Relaxed surfaces of ZnGeO3 (R-3)

Miller indices refer to the conventional cell with roughly a = 5.0 Å, c = 13.9 Å. A slab's termination, or an adsorbate's site, needn't be the most stable one. Unless it was free, the lattice is the bulk crystal's, which may come from another functional.

A (0001) slab with H added as an adsorbate (4 Ge, 1 H, 12 O and 4 Zn atoms, net moment 0.1 μB), relaxed in r2SCAN with the first 11 atoms held:
21
Lattice="4.9663 0 0 -2.4832 4.301 0 0 0 22.2285" pbc="T T F"
Zn 0 0 6.205
O 1.856 0.025 6.481
O 4.016 1.594 6.481
O 1.577 2.681 6.481
Ge 0 2.867 7.438
Ge 2.483 1.434 7.596
O 0.868 1.597 8.591
O -1.534 2.751 8.591
O 0.666 4.254 8.591
Zn 0 0 9.425
Zn 0 2.867 10.304
O 1.463 0.099 11.12
O 4.036 1.3 11.114
O 1.824 2.935 11.165
Ge 2.41 1.394 12.077
Ge 4.895 0.085 12.281
O 3.331 0.198 13.219
O 0.909 1.349 13.198
O 3.139 2.896 13.362
H 2.636 2.799 14.197
Zn 0.127 2.908 14.165

A (0001) slab with H added as an adsorbate (4 Ge, 1 H, 12 O and 4 Zn atoms, net moment 1 μB), relaxed in r2SCAN with the first 11 atoms held:
21
Lattice="4.9663 0 0 -2.4832 4.301 0 0 0 22.2285" pbc="T T F"
Zn 0 0 6.205
O 1.856 0.025 6.481
O 4.016 1.594 6.481
O 1.577 2.681 6.481
Ge 0 2.867 7.438
Ge 2.483 1.434 7.596
O 0.868 1.597 8.591
O -1.534 2.751 8.591
O 0.666 4.254 8.591
Zn 0 0 9.425
Zn 0 2.867 10.304
O 1.529 0.125 11.121
O 4.093 1.261 11.12
O 1.828 2.914 11.12
Ge 2.483 1.434 12.112
Ge 0 0 12.276
O 3.377 0.166 13.216
O 0.938 1.293 13.216
O 3.134 2.841 13.216
Zn 0 2.867 13.725
H 0.003 2.868 15.399

A (0001) slab (4 Ge, 12 O and 4 Zn atoms), relaxed in HSE06+D4 with the first 11 atoms held:
20
Lattice="4.9663 0 0 -2.4832 4.301 0 0 0 22.2285" pbc="T T F"
Zn 0 0 6.205
O 1.856 0.025 6.481
O 4.016 1.594 6.481
O 1.577 2.681 6.481
Ge 0 2.867 7.438
Ge 2.483 1.434 7.596
O 0.868 1.597 8.591
O -1.534 2.751 8.591
O 0.666 4.254 8.591
Zn 0 0 9.425
Zn 0 2.867 10.304
O 1.533 0.118 11.126
O 4.097 1.269 11.126
O 1.819 2.914 11.126
Ge 2.483 1.434 12.11
Ge 0 0 12.27
O 3.389 0.186 13.216
O 0.95 1.274 13.216
O 3.111 2.842 13.216
Zn 0 2.867 13.505

A (0001) slab with H added as an adsorbate (4 Ge, 1 H, 12 O and 4 Zn atoms, net moment 1 μB), relaxed in HSE06+D4 with the first 11 atoms held:
21
Lattice="4.9663 0 0 -2.4832 4.301 0 0 0 22.2285" pbc="T T F"
Zn 0 0 6.205
O 1.856 0.025 6.481
O 4.016 1.594 6.481
O 1.577 2.681 6.481
Ge 0 2.867 7.438
Ge 2.483 1.434 7.596
O 0.868 1.597 8.591
O -1.534 2.751 8.591
O 0.666 4.254 8.591
Zn 0 0 9.425
Zn 0 2.867 10.304
O 1.46 0.104 11.091
O 4.028 1.297 11.086
O 1.833 2.934 11.137
Ge 2.408 1.393 12.044
Ge 4.893 0.088 12.247
O 0.906 1.356 13.137
O 3.327 0.197 13.159
O 3.124 2.896 13.304
H 2.62 2.801 14.129
Zn 0.137 2.913 14.216
